Relaxed structures: Fm-3m CaO(100) on P4/nmm Ba2OTe(001)

9 cells of CaO(100) on 4 of Ba2OTe(001), with [01-1] along [100]; the film is strained by −0.8% and −0.8% in the plane and +0.7% along its normal. The learned potential PET-MAD placed the film on the substrate, for up to three pairs of terminations. DFT then relaxed up to 6 Å on each side of the interface, with the rest of the substrate held and the rest of the film rigid, and the same atoms of each slab alone.

The interface (32 Ba, 72 Ca, 88 O and 16 Te atoms), relaxed in r2SCAN+rVV10:
208
Lattice="10.0835 0 0 0 10.0835 0 0 0 50.4" pbc="T T F"
Ba 0.003 2.524 6.984
Ba 5.045 2.524 6.984
Ba 0.003 7.565 6.984
Ba 5.045 7.565 6.984
Te 2.523 0.003 7.306
Te 7.565 0.003 7.306
Te 2.523 5.045 7.306
Te 7.565 5.045 7.306
O 0.005 2.526 9.364
O 5.047 2.526 9.364
O 0.005 7.567 9.364
O 5.047 7.567 9.364
Ba 5.036 0 10.27
Ba 10.078 0 10.27
Ba 2.514 2.521 10.265
Ba 7.556 2.521 10.265
Ba 5.036 5.042 10.27
Ba 10.078 5.042 10.27
Ba 2.514 7.563 10.265
Ba 7.556 7.563 10.265
O 2.521 0 11.146
O 7.563 0 11.146
O 2.521 5.042 11.146
O 7.563 5.042 11.146
Te 0 2.521 13.231
Te 5.042 2.521 13.231
Te 0 7.563 13.231
Te 5.042 7.563 13.231
Ba 2.521 0 13.585
Ba 7.563 0 13.585
Ba 2.521 5.042 13.585
Ba 7.563 5.042 13.585
Ba 0 2.521 16.899
Ba 5.042 2.521 16.899
Ba 0 7.563 16.899
Ba 5.042 7.563 16.899
Te 2.521 0 17.254
Te 7.563 0 17.254
Te 2.521 5.042 17.254
Te 7.563 5.042 17.254
O 0 2.521 19.338
O 5.042 2.521 19.338
O 0 7.563 19.338
O 5.042 7.563 19.338
Ba 0.01 0.002 20.208
Ba 2.528 2.523 20.243
Ba 7.559 2.521 20.238
Ba 0.007 5.036 20.209
Ba 5.042 5.042 20.243
Ba 2.518 7.552 20.208
Ba 7.569 7.554 20.207
Ba 5.038 10.078 20.239
O 2.517 5.045 21.108
O 7.578 5.043 21.127
O 2.519 10.067 21.127
O 7.575 10.07 21.136
Te 0.007 7.554 23.092
Te 0.013 2.514 23.219
Te 5.048 7.548 23.22
Te 5.039 2.523 23.269
Ba 2.496 5.066 23.534
Ba 7.601 5.067 23.529
Ba 2.495 10.044 23.528
Ba 7.601 10.044 23.514
Ca 0.188 7.367 26.407
Ca 0.186 3.929 26.545
O 1.92 5.634 26.46
O 8.558 5.635 26.519
Ca 3.625 7.368 26.546
O 1.919 9.08 26.522
Ca 0.187 0.674 26.602
Ca 6.88 7.367 26.602
O 8.56 9.077 26.581
Ca 3.619 0.67 26.75
O 1.915 2.297 26.713
Ca 3.624 3.93 26.693
Ca 6.883 3.934 26.747
O 5.256 5.639 26.712
Ca 6.887 0.666 26.8
O 8.566 2.298 26.753
O 5.255 9.072 26.754
O 5.255 2.299 26.886
O 0.207 7.347 28.937
O 0.206 0.616 28.997
Ca 1.871 2.314 29.03
O 0.206 4.005 28.981
O 3.552 4.002 29.036
Ca 1.875 5.678 28.951
Ca 5.24 5.682 29.03
Ca 8.62 5.679 28.969
O 3.549 7.348 28.981
O 6.938 7.348 28.997
Ca 1.874 9.017 28.969
Ca 8.621 9.016 28.99
O 3.552 0.617 29.058
O 6.936 0.618 29.079
Ca 5.24 2.314 29.117
Ca 8.624 2.314 29.052
O 6.937 4.002 29.057
Ca 5.24 9.013 29.053
Ca 0.203 0.628 31.422
Ca 3.565 0.628 31.422
Ca 6.926 0.628 31.422
O 1.884 2.309 31.422
O 5.245 2.309 31.422
O 8.606 2.309 31.422
Ca 0.203 3.989 31.422
Ca 3.565 3.989 31.422
Ca 6.926 3.989 31.422
O 1.884 5.67 31.422
O 5.245 5.67 31.422
O 8.606 5.67 31.422
Ca 0.203 7.35 31.422
Ca 3.565 7.35 31.422
Ca 6.926 7.35 31.422
O 1.884 9.031 31.422
O 5.245 9.031 31.422
O 8.606 9.031 31.422
O 0.203 0.628 33.834
O 3.565 0.628 33.834
O 6.926 0.628 33.834
Ca 1.884 2.309 33.834
Ca 5.245 2.309 33.834
Ca 8.606 2.309 33.834
O 0.203 3.989 33.834
O 3.565 3.989 33.834
O 6.926 3.989 33.834
Ca 1.884 5.67 33.834
Ca 5.245 5.67 33.834
Ca 8.606 5.67 33.834
O 0.203 7.35 33.834
O 3.565 7.35 33.834
O 6.926 7.35 33.834
Ca 1.884 9.031 33.834
Ca 5.245 9.031 33.834
Ca 8.606 9.031 33.834
Ca 0.203 0.628 36.247
Ca 3.565 0.628 36.247
Ca 6.926 0.628 36.247
O 1.884 2.309 36.247
O 5.245 2.309 36.247
O 8.606 2.309 36.247
Ca 0.203 3.989 36.247
Ca 3.565 3.989 36.247
Ca 6.926 3.989 36.247
O 1.884 5.67 36.247
O 5.245 5.67 36.247
O 8.606 5.67 36.247
Ca 0.203 7.35 36.247
Ca 3.565 7.35 36.247
Ca 6.926 7.35 36.247
O 1.884 9.031 36.247
O 5.245 9.031 36.247
O 8.606 9.031 36.247
O 0.203 0.628 38.659
O 3.565 0.628 38.659
O 6.926 0.628 38.659
Ca 1.884 2.309 38.659
Ca 5.245 2.309 38.659
Ca 8.606 2.309 38.659
O 0.203 3.989 38.659
O 3.565 3.989 38.659
O 6.926 3.989 38.659
Ca 1.884 5.67 38.659
Ca 5.245 5.67 38.659
Ca 8.606 5.67 38.659
O 0.203 7.35 38.659
O 3.565 7.35 38.659
O 6.926 7.35 38.659
Ca 1.884 9.031 38.659
Ca 5.245 9.031 38.659
Ca 8.606 9.031 38.659
O 1.883 2.308 41.048
O 5.245 2.308 41.048
O 8.606 2.308 41.048
O 1.883 5.67 41.048
O 5.245 5.67 41.048
O 8.606 5.67 41.048
O 1.883 9.031 41.048
O 5.245 9.031 41.048
O 8.606 9.031 41.048
Ca 0.204 0.627 41.059
Ca 3.565 0.627 41.059
Ca 6.927 0.627 41.059
Ca 0.204 3.988 41.059
Ca 3.565 3.988 41.059
Ca 6.927 3.988 41.059
Ca 0.204 7.349 41.059
Ca 3.565 7.349 41.059
Ca 6.927 7.349 41.059
O 0.203 0.625 43.404
O 3.564 0.625 43.404
O 6.925 0.625 43.404
Ca 1.885 2.306 43.438
Ca 5.246 2.306 43.438
Ca 8.607 2.306 43.438
O 0.203 3.986 43.404
O 3.564 3.986 43.404
O 6.925 3.986 43.404
Ca 1.885 5.667 43.438
Ca 5.246 5.667 43.438
Ca 8.607 5.667 43.438
O 0.203 7.348 43.404
O 3.564 7.348 43.404
O 6.925 7.348 43.404
Ca 1.885 9.028 43.438
Ca 5.246 9.028 43.438
Ca 8.607 9.028 43.438

The strained slab of Fm-3m CaO(100) alone (72 Ca and 72 O atoms), relaxed in r2SCAN+rVV10:
144
Lattice="10.0835 0 0 0 10.0835 0 0 0 30.24" pbc="T T F"
Ca 0.208 0.626 6.733
Ca 3.569 0.626 6.733
Ca 6.93 0.626 6.733
Ca 0.208 3.987 6.733
Ca 3.569 3.987 6.733
Ca 6.93 3.987 6.733
Ca 0.208 7.348 6.733
Ca 3.569 7.348 6.733
Ca 6.93 7.348 6.733
O 1.888 2.306 6.756
O 5.249 2.306 6.756
O 8.61 2.306 6.756
O 1.888 5.667 6.756
O 5.249 5.667 6.756
O 8.61 5.667 6.756
O 1.888 9.028 6.756
O 5.249 9.028 6.756
O 8.61 9.028 6.756
O 0.207 0.626 9.095
O 3.568 0.626 9.095
O 6.93 0.626 9.095
Ca 1.888 2.307 9.105
Ca 5.249 2.307 9.105
Ca 8.61 2.307 9.105
O 0.207 3.987 9.095
O 3.568 3.987 9.095
O 6.93 3.987 9.095
Ca 1.888 5.668 9.105
Ca 5.249 5.668 9.105
Ca 8.61 5.668 9.105
O 0.207 7.348 9.095
O 3.568 7.348 9.095
O 6.93 7.348 9.095
Ca 1.888 9.029 9.105
Ca 5.249 9.029 9.105
Ca 8.61 9.029 9.105
Ca 0.207 0.627 11.502
Ca 3.569 0.627 11.502
Ca 6.93 0.627 11.502
O 1.888 2.307 11.502
O 5.249 2.307 11.502
O 8.61 2.307 11.502
Ca 0.207 3.988 11.502
Ca 3.569 3.988 11.502
Ca 6.93 3.988 11.502
O 1.888 5.668 11.502
O 5.249 5.668 11.502
O 8.61 5.668 11.502
Ca 0.207 7.349 11.502
Ca 3.569 7.349 11.502
Ca 6.93 7.349 11.502
O 1.888 9.03 11.502
O 5.249 9.03 11.502
O 8.61 9.03 11.502
O 0.207 0.627 13.914
O 3.569 0.627 13.914
O 6.93 0.627 13.914
Ca 1.888 2.307 13.914
Ca 5.249 2.307 13.914
Ca 8.61 2.307 13.914
O 0.207 3.988 13.914
O 3.569 3.988 13.914
O 6.93 3.988 13.914
Ca 1.888 5.668 13.914
Ca 5.249 5.668 13.914
Ca 8.61 5.668 13.914
O 0.207 7.349 13.914
O 3.569 7.349 13.914
O 6.93 7.349 13.914
Ca 1.888 9.03 13.914
Ca 5.249 9.03 13.914
Ca 8.61 9.03 13.914
Ca 0.207 0.627 16.326
Ca 3.569 0.627 16.326
Ca 6.93 0.627 16.326
O 1.888 2.307 16.326
O 5.249 2.307 16.326
O 8.61 2.307 16.326
Ca 0.207 3.988 16.326
Ca 3.569 3.988 16.326
Ca 6.93 3.988 16.326
O 1.888 5.668 16.326
O 5.249 5.668 16.326
O 8.61 5.668 16.326
Ca 0.207 7.349 16.326
Ca 3.569 7.349 16.326
Ca 6.93 7.349 16.326
O 1.888 9.03 16.326
O 5.249 9.03 16.326
O 8.61 9.03 16.326
O 0.207 0.627 18.739
O 3.569 0.627 18.739
O 6.93 0.627 18.739
Ca 1.888 2.307 18.739
Ca 5.249 2.307 18.739
Ca 8.61 2.307 18.739
O 0.207 3.988 18.739
O 3.569 3.988 18.739
O 6.93 3.988 18.739
Ca 1.888 5.668 18.739
Ca 5.249 5.668 18.739
Ca 8.61 5.668 18.739
O 0.207 7.349 18.739
O 3.569 7.349 18.739
O 6.93 7.349 18.739
Ca 1.888 9.03 18.739
Ca 5.249 9.03 18.739
Ca 8.61 9.03 18.739
Ca 0.208 0.626 21.139
Ca 3.569 0.626 21.139
Ca 6.931 0.626 21.139
O 1.887 2.307 21.128
O 5.248 2.307 21.128
O 8.61 2.307 21.128
Ca 0.208 3.987 21.139
Ca 3.569 3.987 21.139
Ca 6.931 3.987 21.139
O 1.887 5.668 21.128
O 5.248 5.668 21.128
O 8.61 5.668 21.128
Ca 0.208 7.348 21.139
Ca 3.569 7.348 21.139
Ca 6.931 7.348 21.139
O 1.887 9.03 21.128
O 5.248 9.03 21.128
O 8.61 9.03 21.128
O 0.207 0.624 23.484
O 3.568 0.624 23.484
O 6.929 0.624 23.484
Ca 1.889 2.304 23.518
Ca 5.25 2.304 23.518
Ca 8.611 2.304 23.518
O 0.207 3.985 23.484
O 3.568 3.985 23.484
O 6.929 3.985 23.484
Ca 1.889 5.666 23.518
Ca 5.25 5.666 23.518
Ca 8.611 5.666 23.518
O 0.207 7.346 23.484
O 3.568 7.346 23.484
O 6.929 7.346 23.484
Ca 1.889 9.027 23.518
Ca 5.25 9.027 23.518
Ca 8.611 9.027 23.518
